Relaxed surfaces of RbIrTaO6 (P4122)

Miller indices refer to the conventional cell with roughly a = 7.3 Å, c = 10.3 Å. A slab's termination, or an adsorbate's site, needn't be the most stable one. Unless it was free, the lattice is the bulk crystal's, which may come from another functional.

A (101) slab (16 Ir, 96 O, 16 Rb and 16 Ta atoms, net moment 0.9 μB), relaxed in r2SCAN with the first 48 atoms held:
144
Lattice="14.581 0 0 7.2857 12.6303 0 0 0 27.8066" pbc="T T F"
Ir 6.362 3.675 12.038
Ir 17.295 9.99 12.038
Ir 0.933 0.539 12.101
Ta 8.211 0.532 12.08
Ir 2.755 3.653 12.07
Ta 10.032 3.675 12.07
Ta 13.665 3.682 12.06
Ta 4.563 6.847 12.08
Ir 11.867 6.854 12.101
Ta 6.385 9.99 12.07
Ta 10.018 9.997 12.06
Ir 13.688 9.968 12.07
O 6.78 1.853 12.387
O 8.145 4.204 12.403
O 15.552 4.173 12.447
O 17.714 8.168 12.387
O 11.905 10.488 12.447
O 19.079 10.519 12.403
O 2.35 1.804 12.498
O 9.602 1.827 12.466
O 14.178 1.831 12.502
O 5.954 8.142 12.466
O 10.53 8.146 12.502
O 13.283 8.119 12.498
O 3.206 3.876 13.903
O 5.921 3.921 13.866
O 14.139 10.191 13.903
O 16.854 10.237 13.866
O 8.206 0.037 13.955
O 0.916 0.082 13.986
O 10.462 4.019 13.963
O 13.18 4.001 13.961
O 4.558 6.352 13.955
O 11.849 6.397 13.986
O 6.814 10.334 13.963
O 9.533 10.317 13.961
Rb 4.532 0.545 14.279
Rb 11.88 0.512 14.326
Rb 8.232 6.827 14.326
Rb 15.465 6.861 14.279
Ta 4.553 4.75 15.046
Ir 11.831 4.772 15.046
Ir 8.183 11.087 15.046
Ta 15.487 11.065 15.046
Rb 15.497 2.601 15.767
Rb 8.206 2.668 15.814
Rb 11.849 8.916 15.767
Rb 19.139 8.983 15.814
O 11.916 8.883 7.644
O 15.325 1.792 7.788
O 9.494 1.896 7.986
O 5.9 8.213 8.005
O 19.178 10.523 8.103
O 6.841 1.79 8.197
O 8.218 4.231 8.214
O 15.827 4.615 8.32
O 17.754 8.183 8.258
Rb 7.791 11.579 8.622
Rb 4.24 4.991 8.725
Rb 11.638 4.661 8.836
Rb 15.669 11.24 8.826
Ir 19.169 8.947 8.945
Ir 8.186 2.635 8.95
Ta 15.496 3.011 9.097
Ta 11.875 8.954 9.395
O 13.913 3.422 10.121
Rb 15.635 6.884 10.119
O 11.855 7.22 10.13
O 13.397 9.826 10.075
O 10.372 9.871 10.076
O 8.253 1.127 10.213
O 2.528 3.213 10.219
O 9.526 3.361 10.215
O 6.717 3.455 10.198
Rb 7.946 6.725 10.19
O 4.643 7.399 10.209
O 5.827 9.726 10.205
O 17.697 9.809 10.212
Rb 11.721 0.522 10.334
Rb 4.636 0.679 10.333
O 0.948 1.114 10.351
O 10.51 5.559 11.634
O 4.552 3.079 11.716
O 11.855 3.108 11.714
O 3.178 5.462 11.655
O 5.903 5.48 11.687
O 13.235 5.593 11.731
O 8.212 9.424 11.656
O 15.463 9.398 11.652
O 14.115 11.785 11.667
O 16.838 11.801 11.658
O 6.862 11.872 11.698
O 9.596 11.878 11.752
O 11.884 3.01 15.989
O 8.253 9.329 16.035
O 17.526 5.319 16.108
O 15.329 9.246 16.1
O 9.739 11.799 16.107
O 13.882 11.888 16.067
O 4.648 3.09 16.167
O 13.423 5.513 16.186
O 5.891 5.734 16.173
O 10.621 5.485 16.286
O 16.709 11.663 16.325
O 6.914 11.77 16.267
O 8.236 5.16 17.519
O 16.882 7.571 17.589
O 19.082 11.38 17.584
O 10.48 1.133 17.721
O 9.615 7.554 17.682
O 13.11 1.131 17.813
O 3.212 1.328 17.804
Ta 11.785 2.587 17.776
Ta 17.375 5.774 17.898
Ir 15.482 8.912 17.905
Ta 8.326 8.993 17.853
Ta 13.689 12.009 17.908
Ta 9.938 12.13 17.917
O 5.927 1.348 17.999
Ir 4.612 2.676 17.999
Ta 13.62 5.58 18.015
Ir 6.433 5.767 17.991
Ir 10.003 5.717 18.096
Ir 20.877 11.945 18.138
Ir 17.298 11.99 18.223
O 6.049 3.961 18.293
O 14.268 7.613 18.27
O 6.828 10.08 18.346
O 14.077 10.202 18.271
O 10.49 3.795 18.366
O 13.247 3.771 18.392
O 15.56 5.362 18.43
O 4.578 6.244 18.438
O 7.075 7.46 18.391
O 16.82 10.03 18.432
O 11.833 11.734 18.356
O 3.305 3.9 18.5
O 11.93 6.186 18.537
O 9.584 10.231 18.473
O 8.179 12.519 18.467
O 15.44 12.483 18.568
O 9.557 5.845 19.773
O 20.483 12.022 19.84
O 17.818 12.182 19.906
